Relaxed point defects in Rb2SiO3 (Cmce)

Each is one defect in a periodic cell, named by the atoms that it adds and removes. Nearby atoms may have rearranged, and its site needn't be the most stable one. Unless it was free, the lattice is the bulk crystal's, which may come from another functional.

One interstitial He atom (HeO12Rb8Si4), relaxed in r2SCAN with the lattice free:
25
Lattice="5.358 -0.001 0.0008 -2.678 -6.028 0.0899 -10.7157 -11.8418 -13.8113" pbc="T T T"
Rb -8.026 -15.9 -12.841
O -10.705 -15.316 -12.592
O -5.343 -12.728 -11.725
Si -10.709 -14.292 -11.358
Rb -8.023 -11.808 -11.365
O -9.383 -14.655 -10.393
O -6.696 -14.644 -10.413
Si -5.354 -8.468 -9.493
O -8.032 -13.015 -8.765
Rb -5.351 -12.384 -8.669
O -5.344 -9.666 -8.446
Rb -2.666 -10.229 -7.757
He -5.343 -10.719 -6.165
Rb -5.342 -7.83 -5.96
O -2.662 -8.6 -5.584
O 0.014 -5.12 -4.657
Si -2.664 -9.566 -4.304
Rb -2.665 -6.188 -4.106
O -1.315 -3.093 -3.453
O 1.342 -3.095 -3.45
Si 2.693 -3.231 -2.462
O -2.664 -4.693 -1.783
Rb 0.014 -5.288 -1.548
O 2.694 -2.012 -1.426
Rb 0.015 -1.551 -0.818
